Relaxed surfaces of ZrTi3Mn4Fe4 (P-4m2)

Miller indices refer to the conventional cell with roughly a = 4.9 Å, c = 6.9 Å. A slab's termination, or an adsorbate's site, needn't be the most stable one. Unless it was free, the lattice is the bulk crystal's, which may come from another functional.

A (001) slab (8 Fe, 8 Mn, 6 Ti and 2 Zr atoms, net moment 27.4 μB), relaxed in r2SCAN with the first 9 atoms held:
24
Lattice="4.8922 0 0 0 4.8922 0 0 0 27.9838" pbc="T T F"
Ti 2.446 0 11.777
Fe 1.236 2.446 12.698
Fe 3.656 2.446 12.698
Zr 0 0 13.561
Fe 2.446 1.236 14.423
Fe 2.446 3.656 14.423
Ti 0 2.446 15.344
Mn 1.238 0 16.162
Mn 3.654 0 16.162
Fe 2.446 1.299 7.596
Fe 2.446 3.594 7.596
Ti 0 2.446 8.478
Mn 1.244 0 9.237
Mn 3.649 0 9.237
Ti 2.446 2.446 10.142
Mn 0 1.237 10.956
Mn 0 3.656 10.956
Ti 2.446 2.446 17.022
Mn 0 1.23 17.913
Mn 0 3.662 17.913
Ti 2.446 0 18.652
Fe 1.27 2.446 19.643
Fe 3.622 2.446 19.643
Zr 0 0 20.373

A (001) slab (16 Fe, 16 Mn, 12 Ti and 4 Zr atoms, net moment 53.8 μB), relaxed in r2SCAN with the first 22 atoms held:
48
Lattice="4.8922 0 0 0 9.7844 0 0 0 28.8464" pbc="T T F"
Mn 1.238 0 11.822
Mn 3.654 0 11.822
Mn 1.238 4.892 11.822
Mn 3.654 4.892 11.822
Ti 0 2.446 12.639
Ti 0 7.338 12.639
Fe 2.446 1.236 13.561
Fe 2.446 3.656 13.561
Fe 2.446 6.129 13.561
Fe 2.446 8.548 13.561
Zr 0 0 14.423
Zr 0 4.892 14.423
Fe 1.236 2.446 15.286
Fe 3.656 2.446 15.286
Fe 1.236 7.338 15.286
Fe 3.656 7.338 15.286
Ti 2.446 0 16.207
Ti 2.446 4.892 16.207
Mn 0 1.238 17.024
Mn 0 3.654 17.024
Mn 0 6.13 17.024
Mn 0 8.546 17.024
Zr 0 0 7.672
Fe 1.263 2.396 8.401
Fe 3.629 2.396 8.401
Fe 1.263 7.388 8.401
Fe 3.629 7.388 8.401
Ti 2.446 4.892 9.299
Ti 2.446 0 9.367
Mn 0 1.233 10.117
Mn 0 3.641 10.081
Mn 0 6.143 10.081
Mn 0 8.551 10.117
Ti 2.446 2.445 10.98
Ti 2.446 7.339 10.98
Ti 2.446 2.449 17.86
Ti 2.446 7.336 17.86
Mn 1.225 4.892 18.742
Mn 3.667 4.892 18.742
Mn 1.248 0 18.761
Mn 3.644 0 18.761
Ti 0 2.416 19.503
Ti 0 7.368 19.503
Fe 2.446 1.29 20.434
Fe 2.446 3.631 20.426
Fe 2.446 6.153 20.426
Fe 2.446 8.495 20.434
Zr 0 4.892 21.204

A (100) slab (12 Fe, 12 Mn, 9 Ti and 3 Zr atoms, net moment 44.4 μB), relaxed in r2SCAN with the first 12 atoms held:
36
Lattice="4.8922 0 0 0 6.9232 0 0 0 28.4401" pbc="T T F"
Zr 0 0 12.392
Ti 2.446 1.784 12.392
Mn 1.238 4.322 12.392
Mn 3.654 4.322 12.392
Mn 0 2.601 13.63
Fe 2.446 6.061 13.629
Fe 1.236 0.863 14.838
Fe 3.656 0.863 14.838
Ti 2.446 3.462 14.838
Ti 0 5.139 14.838
Mn 0 2.601 16.046
Fe 2.446 6.061 16.048
Mn 1.231 4.347 7.442
Mn 3.661 4.347 7.442
Zr 0 0.007 7.48
Ti 2.446 1.812 7.678
Mn 0 2.489 8.597
Fe 2.446 6.128 8.668
Fe 1.233 0.831 9.939
Fe 3.659 0.831 9.939
Ti 0 5.141 9.947
Ti 2.446 3.471 9.967
Mn 0 2.6 11.118
Fe 2.446 6.059 11.152
Zr 0 0.006 17.266
Ti 2.446 1.78 17.253
Mn 1.233 4.33 17.283
Mn 3.659 4.33 17.283
Fe 2.446 6.08 18.548
Mn 0 2.554 18.6
Ti 2.446 3.406 19.628
Ti 0 5.202 19.647
Fe 1.229 0.805 19.837
Fe 3.663 0.805 19.837
Fe 2.446 5.757 20.874
Mn 0 2.832 21.14

A (101) slab (12 Fe, 12 Mn, 9 Ti and 3 Zr atoms, net moment 44.7 μB), relaxed in r2SCAN with the first 16 atoms held:
36
Lattice="4.8922 0 0 0 8.4773 0 0 0 26.9249" pbc="T T F"
Mn 0 0.016 10.956
Fe 2.446 4.236 10.978
Ti 0 2.786 11.434
Ti 2.446 7.111 11.495
Mn 1.238 0.706 12.96
Mn 3.654 0.706 12.96
Fe 2.446 2.84 12.954
Fe 1.236 4.947 12.961
Fe 3.656 4.947 12.961
Mn 0 7.064 12.978
Zr 0 2.831 14.461
Ti 2.446 7.069 14.461
Fe 2.446 1.413 14.973
Mn 0 5.67 14.951
Ti 0 8.44 15.43
Ti 2.446 4.287 15.491
Ti 2.446 1.105 7.666
Mn 0 1.31 8.833
Mn 1.245 3.462 8.894
Mn 3.648 3.462 8.894
Fe 2.446 5.679 8.972
Fe 1.279 7.735 8.984
Fe 3.613 7.735 8.984
Zr 0 5.67 10.435
Ti 2.446 1.397 10.519
Mn 1.227 6.396 16.92
Mn 3.665 6.396 16.92
Fe 2.446 0.027 16.978
Fe 1.23 2.108 16.996
Fe 3.662 2.108 16.996
Mn 0 4.22 16.962
Ti 2.446 4.29 18.285
Zr 0 8.472 18.436
Fe 2.446 6.964 18.973
Mn 0 2.901 19.145
Ti 0 5.652 19.179

A (103) slab (20 Fe, 20 Mn, 15 Ti and 5 Zr atoms, net moment 78.1 μB), relaxed in r2SCAN with the first 24 atoms held:
60
Lattice="4.8922 0 0 0 16.2275 0 0 0 24.712" pbc="T T F"
Fe 2.446 11.082 10.936
Mn 0 2.944 10.95
Ti 0 7.359 11.674
Ti 2.446 15.518 11.77
Mn 0 0.759 11.981
Mn 1.238 4.798 11.979
Mn 3.654 4.798 11.979
Fe 2.446 8.846 11.991
Fe 1.236 12.912 11.981
Fe 3.656 12.912 11.981
Ti 2.446 2.218 12.244
Zr 0 10.332 12.244
Fe 2.446 6.658 13.023
Mn 0 14.747 13.038
Ti 0 2.934 13.762
Ti 2.446 11.093 13.857
Mn 1.238 0.373 14.066
Mn 3.654 0.373 14.066
Fe 2.446 4.421 14.079
Fe 1.236 8.488 14.068
Fe 3.656 8.488 14.068
Mn 0 12.561 14.068
Zr 0 5.907 14.331
Ti 2.446 14.021 14.331
Mn 0 9.932 7.586
Ti 2.446 8.115 7.715
Mn 1.208 13.495 7.709
Mn 3.684 13.495 7.709
Ti 0 16.194 7.669
Fe 2.446 1.476 7.804
Fe 1.265 5.514 7.798
Fe 3.627 5.514 7.798
Zr 0 2.99 8.114
Ti 2.446 11.076 8.32
Mn 0 7.398 8.736
Fe 2.446 15.469 8.78
Ti 2.446 3.699 9.72
Ti 0 11.789 9.676
Mn 1.228 9.236 9.834
Mn 3.664 9.236 9.834
Fe 1.237 1.11 9.873
Fe 3.655 1.11 9.873
Mn 0 5.176 9.862
Fe 2.446 13.292 9.89
Ti 2.446 6.634 10.152
Zr 0 14.748 10.173
Fe 2.446 2.237 15.093
Mn 0 10.316 15.126
Ti 0 14.766 15.844
Ti 2.446 6.547 15.936
Fe 1.192 3.998 16.101
Fe 3.7 3.998 16.101
Fe 2.446 0.036 16.155
Ti 2.446 9.471 16.216
Mn 0 8.058 16.297
Mn 1.246 12.245 16.276
Mn 3.646 12.245 16.276
Zr 0 1.479 16.439
Fe 2.446 14.263 17.143
Mn 0 5.761 17.45

A (102) slab (16 Fe, 16 Mn, 12 Ti and 4 Zr atoms, net moment 61.6 μB), relaxed in r2SCAN with the first 18 atoms held:
48
Lattice="4.8922 0 0 0 11.986 0 0 0 25.5979" pbc="T T F"
Fe 1.236 10.493 11.035
Fe 3.656 10.493 11.035
Ti 0 4.971 11.701
Zr 0 7.998 11.744
Mn 0 0.497 11.757
Fe 2.446 6.49 11.754
Mn 1.238 2.502 12.446
Mn 3.654 2.502 12.446
Ti 2.446 0.008 13.157
Fe 2.446 4.515 13.152
Ti 2.446 9.028 13.2
Mn 0 10.511 13.152
Fe 1.236 6.499 13.861
Fe 3.656 6.499 13.861
Ti 0 0.977 14.527
Fe 2.446 2.497 14.58
Zr 0 4.004 14.57
Mn 0 8.49 14.583
Mn 0 6.647 7.276
Fe 2.446 0.476 7.555
Ti 2.446 5.017 7.667
Ti 2.446 7.997 7.756
Fe 1.284 2.465 8.188
Fe 3.608 2.465 8.188
Zr 0 0.007 8.886
Mn 0 4.478 8.867
Fe 2.446 10.486 8.892
Ti 0 8.939 8.985
Mn 1.231 6.497 9.584
Mn 3.661 6.497 9.584
Mn 0 2.479 10.299
Ti 2.446 3.984 10.337
Fe 2.446 8.517 10.349
Ti 2.446 1.021 10.386
Mn 1.231 10.554 15.293
Mn 3.661 10.554 15.293
Ti 2.446 8.071 15.882
Fe 2.446 0.53 16.041
Mn 0 6.469 16.053
Ti 2.446 5.042 16.157
Fe 1.197 2.481 16.636
Fe 3.695 2.481 16.636
Ti 0 9.076 17.133
Zr 0 0.047 17.426
Fe 2.446 10.353 17.504
Mn 0 4.486 17.688
Mn 1.237 6.953 18.21
Mn 3.655 6.953 18.21

A (211) slab (20 Fe, 20 Mn, 15 Ti and 5 Zr atoms, net moment 78.9 μB), relaxed in r2SCAN with the first 22 atoms held:
60
Lattice="8.4773 0 0 -2.8308 9.3693 0 0 0 24.6693" pbc="T T F"
Fe -0.009 2.546 10.911
Mn -1.41 7.251 10.898
Ti 4.197 1.302 11.672
Ti 2.868 5.935 11.704
Fe 7.072 0.861 11.942
Mn 2.124 3.182 11.938
Fe 6.361 3.184 11.938
Mn 5.638 5.527 11.954
Fe 0.707 7.883 11.961
Mn 4.948 7.883 11.963
Ti 1.415 0.424 12.21
Zr 0 5.109 12.21
Mn 4.244 3.844 12.984
Fe 2.814 8.508 12.997
Ti 0.045 2.527 13.79
Ti -1.457 7.264 13.758
Mn 2.815 2.119 14.04
Mn 2.124 4.475 14.05
Fe 6.361 4.475 14.047
Fe 1.418 6.823 14.029
Fe 0.707 9.146 14.025
Mn 4.948 9.144 14.024
Mn 1.915 0.522 7.534
Mn 5.042 5.43 7.477
Mn 5.764 3.032 7.649
Ti 1.461 8.039 7.595
Ti 2.85 3.551 7.668
Fe 0.615 5.406 7.688
Fe 6.5 0.627 7.825
Fe 4.307 7.779 7.763
Zr 0.001 2.628 8.071
Ti -1.398 7.205 8.237
Mn 4.262 1.306 8.724
Fe 2.809 5.963 8.672
Ti -2.776 9.353 9.642
Ti 7.026 4.719 9.658
Mn 2.093 1.944 9.757
Fe 1.396 4.302 9.83
Mn 4.927 6.542 9.79
Fe 0.726 6.577 9.84
Mn 0.011 8.921 9.767
Fe 6.385 1.936 9.854
Ti 4.248 3.83 10.127
Zr 2.839 8.517 10.13
Zr 5.659 1.703 14.285
Ti 4.226 6.374 14.284
Mn 1.436 0.383 15.059
Fe -0.03 5.118 15.087
Ti 4.234 3.839 15.801
Ti 2.851 8.539 15.869
Fe 3.563 1.046 16.14
Fe 7.052 3.425 16.133
Fe 6.369 5.701 16.081
Mn 5.615 7.96 16.136
Ti 1.439 3.025 16.23
Mn 2.13 5.812 16.222
Mn 7.785 1.123 16.288
Zr -0.057 7.655 16.431
Fe 5.491 1.791 17.116
Mn 4.312 6.189 17.475

A (110) slab (24 Fe, 24 Mn, 18 Ti and 6 Zr atoms, net moment 96.2 μB), relaxed in r2SCAN:
72
Lattice="6.9186 0 0 0 13.8464 0 0 0 25.3779" pbc="T T F"
Ti 1.582 1.754 7.698
Ti 5.336 5.169 7.698
Mn 4.432 2.558 8.119
Mn 2.487 4.365 8.119
Mn 4.538 9.563 8.136
Mn 2.381 11.206 8.136
Fe 6.129 0.873 8.371
Fe 0.79 6.05 8.371
Fe 6.15 7.814 8.38
Fe 0.768 12.956 8.38
Zr 3.423 6.958 9.112
Zr 3.495 13.812 9.112
Ti 0 3.462 9.318
Ti 0 10.385 9.298
Mn 2.611 2.552 9.965
Mn 4.308 4.371 9.965
Mn 2.643 9.486 10.029
Mn 4.276 11.283 10.029
Fe 0.876 0.818 10.069
Fe 6.043 6.105 10.069
Fe 0.866 7.755 10.067
Fe 6.052 13.014 10.067
Ti 5.192 1.773 10.931
Ti 1.727 5.151 10.931
Ti 5.17 8.691 10.95
Ti 1.748 12.079 10.95
Fe 2.631 0.842 11.801
Mn 0.917 2.6 11.796
Mn 6.001 4.323 11.796
Fe 4.287 6.082 11.801
Fe 2.615 7.764 11.816
Mn 0.892 9.505 11.803
Mn 6.026 11.265 11.803
Fe 4.303 13.006 11.816
Zr 0.016 0 12.689
Ti 3.459 3.462 12.67
Zr 6.903 6.923 12.689
Ti 3.459 10.385 12.708
Fe 4.303 0.84 13.562
Mn 6.026 2.582 13.575
Mn 0.892 4.341 13.575
Fe 2.615 6.083 13.562
Fe 4.287 7.765 13.577
Mn 6.001 9.523 13.582
Mn 0.917 11.247 13.582
Fe 2.631 13.005 13.577
Ti 1.748 1.768 14.428
Ti 5.17 5.156 14.428
Ti 1.727 8.696 14.447
Ti 5.192 12.074 14.447
Fe 6.052 0.832 15.311
Mn 4.276 2.563 15.349
Mn 2.643 4.36 15.349
Fe 0.866 6.091 15.311
Fe 6.043 7.742 15.309
Fe 0.876 13.028 15.309
Mn 4.308 9.476 15.413
Mn 2.611 11.294 15.413
Ti 0 3.462 16.079
Ti 0 10.385 16.06
Zr 3.495 0.035 16.266
Zr 3.423 6.888 16.266
Fe 0.768 0.891 16.998
Fe 6.15 6.032 16.998
Fe 0.79 7.797 17.007
Fe 6.129 12.973 17.007
Mn 2.381 2.64 17.241
Mn 4.538 4.283 17.241
Mn 2.487 9.481 17.259
Mn 4.432 11.288 17.259
Ti 5.336 8.677 17.68
Ti 1.582 12.092 17.68

A (112) slab (20 Fe, 20 Mn, 15 Ti and 5 Zr atoms, net moment 76.6 μB), relaxed in r2SCAN with the first 24 atoms held:
60
Lattice="6.9186 0 0 0 9.7876 0 0 0 26.0571" pbc="T T F"
Fe 4.315 0.001 11.216
Fe 0.855 2.457 11.199
Mn 4.335 4.911 11.204
Mn 0.875 7.335 11.212
Zr 0 0.007 12.431
Fe 2.604 1.221 12.436
Mn 2.584 3.673 12.442
Ti 0 4.9 12.431
Mn 2.584 6.128 12.42
Ti 5.189 7.31 12.394
Fe 2.604 8.579 12.426
Ti 5.189 2.491 12.469
Fe 4.315 0.012 13.646
Mn 0.875 2.465 13.651
Mn 4.335 4.89 13.659
Fe 0.855 7.343 13.663
Ti 1.73 4.865 14.841
Ti 1.73 0.046 14.916
Mn 6.043 1.228 14.889
Ti 3.459 2.455 14.878
Mn 6.043 3.682 14.867
Fe 6.063 6.134 14.873
Zr 3.459 7.349 14.878
Fe 6.063 8.564 14.883
Mn 2.459 1.273 7.336
Mn 2.627 8.488 7.257
Zr 0.058 4.933 7.517
Fe 2.614 3.724 7.595
Fe 2.725 6.041 7.606
Ti 6.86 0.005 7.695
Ti 5.224 2.488 7.656
Ti 5.183 7.328 7.729
Mn 4.322 0.033 8.658
Fe 0.786 2.488 8.671
Fe 4.389 4.854 8.696
Mn 0.888 7.352 8.668
Fe 6.051 1.257 9.999
Zr 3.421 2.466 10
Fe 6.084 3.665 9.987
Ti 1.735 4.951 10.034
Mn 6.073 6.095 9.963
Ti 3.461 7.332 10.008
Mn 6.04 8.576 9.978
Ti 1.722 9.745 9.952
Fe 4.299 4.897 16.14
Mn 4.34 0.008 16.198
Mn 0.918 2.467 16.158
Fe 0.832 7.329 16.17
Ti 0.057 0.013 17.175
Ti 5.169 2.45 17.218
Zr 0.024 4.859 17.339
Ti 5.136 7.337 17.26
Fe 2.611 3.724 17.404
Fe 2.556 6.092 17.36
Mn 2.641 1.287 17.544
Mn 2.579 8.544 17.468
Fe 4.435 4.922 18.485
Fe 0.4 2.233 18.56
Mn 0.463 7.473 18.73
Mn 4.887 9.782 18.777

A (111) slab (16 Fe, 16 Mn, 12 Ti and 4 Zr atoms, net moment 61.1 μB), relaxed in r2SCAN with the first 16 atoms held:
48
Lattice="6.9186 0 0 3.4593 7.7393 0 0 0 27.376" pbc="T T F"
Ti 5.189 5.469 11.788
Mn 0.875 0.382 12.159
Fe 2.604 4.255 12.159
Zr 6.919 3.101 12.538
Fe 2.604 1.947 12.918
Mn 7.794 5.819 12.918
Ti 5.189 0.732 13.288
Fe 4.315 3.49 13.689
Mn 6.043 7.358 13.687
Ti 3.459 6.197 14.086
Fe 0.855 1.165 14.482
Mn 6.043 5.036 14.484
Ti 8.648 3.923 14.883
Fe 6.063 2.708 15.253
Mn 7.794 6.576 15.253
Zr 3.459 1.554 15.633
Fe 3.989 6.573 7.532
Mn 2.487 0.423 7.904
Ti 6.792 1.487 8.164
Fe 7.926 4.13 8.382
Ti 8.61 6.949 8.844
Fe 6.115 5.792 8.92
Mn 4.21 1.925 8.984
Zr 3.519 4.657 9.456
Fe 6.064 3.483 9.765
Mn 4.391 7.346 9.769
Ti 1.702 2.275 10.242
Mn 6.017 1.159 10.581
Fe 7.775 5.021 10.563
Ti 3.457 0.004 11.029
Fe 4.3 2.728 11.367
Mn 9.521 6.562 11.391
Fe 6.063 0.417 16.031
Mn 4.339 4.271 16.039
Ti 5.196 6.922 16.389
Fe 7.743 1.91 16.828
Mn 9.502 5.849 16.825
Ti 6.9 4.649 17.152
Mn 2.525 3.489 17.575
Fe 7.787 7.401 17.62
Ti 5.174 2.387 17.962
Fe 2.624 1.128 18.326
Mn 4.351 5.125 18.426
Zr 3.467 7.724 18.771
Fe 6.195 6.635 19.139
Mn 7.682 2.658 19.256
Ti 8.565 5.352 19.343
Mn 6.021 4.351 20.158

A (201) slab (20 Fe, 20 Mn, 15 Ti and 5 Zr atoms, net moment 76.9 μB), relaxed in r2SCAN with the first 24 atoms held:
60
Lattice="4.8922 0 0 0 14.6852 0 0 0 26.8043" pbc="T T F"
Ti 2.446 8.977 11.232
Mn 1.238 2.445 11.519
Mn 3.654 2.445 11.519
Ti 0 10.559 11.791
Mn 0 0.41 12.113
Mn 0 7.763 12.084
Zr 0 4.898 12.385
Fe 1.236 13.054 12.673
Fe 3.656 13.054 12.673
Ti 2.446 6.58 12.979
Fe 2.446 11.024 13.238
Fe 2.446 3.673 13.264
Ti 2.446 0.819 13.538
Mn 1.238 8.973 13.825
Mn 3.654 8.973 13.825
Ti 0 2.401 14.097
Mn 0 6.938 14.419
Mn 0 14.291 14.391
Zr 0 11.426 14.692
Fe 1.236 4.896 14.979
Fe 3.656 4.896 14.979
Ti 2.446 13.108 15.286
Fe 2.446 2.867 15.545
Fe 2.446 10.2 15.57
Mn 0 2.48 7.434
Fe 1.255 0.157 8.041
Fe 3.637 0.157 8.041
Fe 2.446 4.96 8.565
Ti 2.446 7.856 8.614
Fe 2.446 12.834 8.664
Ti 2.446 2.417 9.05
Mn 1.243 10.591 9.096
Mn 3.649 10.591 9.096
Ti 0 4.127 9.56
Mn 0 1.289 9.731
Mn 0 8.485 9.694
Zr 0 13.104 10.007
Fe 1.238 6.458 10.314
Fe 3.655 6.458 10.314
Ti 2.446 0.076 10.709
Fe 2.446 4.48 10.932
Fe 2.446 11.853 10.919
Ti 2.446 7.354 15.833
Mn 1.231 0.831 16.138
Mn 3.662 0.831 16.138
Ti 0 8.942 16.392
Mn 0 6.067 16.795
Mn 0 13.438 16.769
Zr 0 3.247 16.979
Fe 1.233 11.394 17.329
Fe 3.659 11.394 17.329
Ti 2.446 4.94 17.455
Fe 2.446 2.061 17.938
Fe 2.446 9.438 17.882
Ti 2.446 13.864 17.991
Ti 0 0.742 18.517
Mn 1.225 7.426 18.52
Mn 3.668 7.426 18.52
Mn 0 12.695 19.209
Zr 0 9.814 19.277

A (210) slab (20 Fe, 20 Mn, 15 Ti and 5 Zr atoms, net moment 79.4 μB), relaxed in r2SCAN with the first 24 atoms held:
60
Lattice="6.9232 0 0 0 10.9392 0 0 0 25.3983" pbc="T T F"
Fe 0.863 4.388 10.77
Mn 4.322 9.859 10.769
Fe 6.061 0.553 11.335
Ti 5.139 3.282 11.323
Fe 6.061 6.011 11.311
Zr 0 8.751 11.323
Fe 0.863 2.176 11.876
Mn 4.322 7.644 11.876
Ti 3.462 1.094 12.417
Mn 2.601 3.822 12.403
Ti 1.784 6.564 12.417
Mn 2.601 9.305 12.43
Fe 0.863 0.012 12.958
Mn 4.322 5.483 12.957
Fe 6.061 1.635 13.499
Zr 0 4.376 13.511
Fe 6.061 7.117 13.523
Ti 5.139 9.845 13.511
Mn 4.322 3.268 14.064
Fe 0.863 8.739 14.064
Ti 1.784 2.188 14.605
Mn 2.601 4.929 14.618
Ti 3.462 7.657 14.605
Mn 2.601 10.386 14.591
Mn 4.912 5.749 7.184
Fe 0.858 10.772 7.505
Mn 2.516 1.599 7.81
Mn 2.718 6.998 7.897
Ti 1.671 4.431 8.172
Ti 3.4 9.789 8.212
Mn 4.289 3.53 8.468
Fe 0.84 8.712 8.556
Zr 6.887 2.136 9.044
Fe 6.101 10.329 9.101
Fe 6.11 4.951 9.167
Ti 5.173 7.634 9.209
Fe 0.863 6.521 9.606
Mn 4.32 1.128 9.659
Mn 2.537 2.76 10.124
Ti 1.767 -0.001 10.227
Mn 2.591 8.16 10.168
Ti 3.462 5.489 10.279
Mn 4.298 1.116 15.225
Fe 0.888 6.585 15.173
Zr 6.9 0.014 15.668
Fe 6.035 2.778 15.747
Ti 5.186 5.494 15.655
Fe 6.116 8.166 15.77
Fe 0.818 4.433 16.31
Mn 4.358 9.813 16.364
Ti 3.368 3.286 16.635
Ti 1.822 8.719 16.641
Mn 2.717 6.031 16.874
Mn 2.432 0.6 17.004
Fe 0.67 2.377 17.458
Ti 5.087 1.174 17.682
Fe 5.652 4.051 17.702
Mn 4.518 7.611 17.706
Fe 6.464 9.35 17.807
Zr 0.186 6.534 17.86

A (113) slab (24 Fe, 24 Mn, 18 Ti and 6 Zr atoms, net moment 92.5 μB), relaxed in r2SCAN with the first 27 atoms held:
72
Lattice="6.9186 0 0 3.4593 12.4752 0 0 0 26.2769" pbc="T T F"
Fe 6.063 5.53 11.097
Mn 7.794 11.769 11.098
Zr 3.459 6.72 11.34
Mn 0.875 1.67 11.581
Fe 6.063 7.91 11.582
Ti 8.648 9.149 11.863
Fe 4.315 4.075 12.067
Mn 6.043 10.313 12.07
Ti 3.459 11.519 12.299
Mn 2.584 0.249 12.529
Fe 7.774 6.487 12.532
Ti 5.189 1.413 12.735
Fe 2.604 2.652 13.016
Mn 4.335 8.892 13.018
Zr 6.919 3.842 13.259
Fe 2.604 5.032 13.502
Mn 7.794 11.268 13.501
Ti 5.189 6.271 13.783
Fe 0.855 1.197 13.987
Mn 2.584 7.435 13.989
Ti 6.919 8.641 14.219
Mn 9.502 9.847 14.449
Fe 4.315 3.609 14.452
Ti 5.189 11.011 14.655
Mn 7.794 6.014 14.937
Fe 9.523 12.249 14.936
Zr 3.459 0.964 15.179
Mn 7.463 7.493 7.574
Zr 10.312 12.333 7.634
Fe 2.706 0.987 7.785
Mn 2.64 3.501 7.82
Ti 5.173 2.238 8.183
Fe 4.452 9.717 8.247
Mn 2.535 6.023 8.544
Ti 6.825 4.852 8.581
Fe 7.809 12.226 8.709
Mn 0.902 2.146 9.041
Ti 5.158 7.251 9.041
Fe 2.562 8.433 9.152
Zr 6.948 9.652 9.429
Mn 4.298 4.531 9.578
Fe 9.567 10.766 9.647
Ti 5.22 12.04 9.983
Fe 7.754 6.983 10.087
Mn 6.094 0.675 10.154
Ti 3.464 1.899 10.429
Mn 6.057 3.122 10.595
Fe 4.322 9.361 10.597
Ti 1.719 4.287 10.805
Fe 6.046 2.14 15.411
Mn 4.355 8.409 15.435
Ti 1.73 3.393 15.698
Mn 6.037 4.562 15.93
Fe 7.774 10.793 15.921
Ti 3.483 5.789 16.103
Fe 0.835 0.705 16.428
Mn 6.084 6.993 16.386
Ti 8.644 8.116 16.571
Mn 4.31 3.137 16.95
Fe 6.123 9.381 16.862
Zr 3.481 10.506 17.073
Fe 6.011 11.731 17.339
Mn 7.857 5.429 17.437
Ti 5.141 0.429 17.486
Fe 4.361 7.937 17.829
Ti 6.843 2.823 17.921
Mn 2.533 1.668 17.98
Fe 7.886 10.393 18.241
Ti 5.223 5.46 18.352
Mn 2.738 4.19 18.685
Fe 2.676 6.692 18.662
Mn 0.559 0.186 18.929
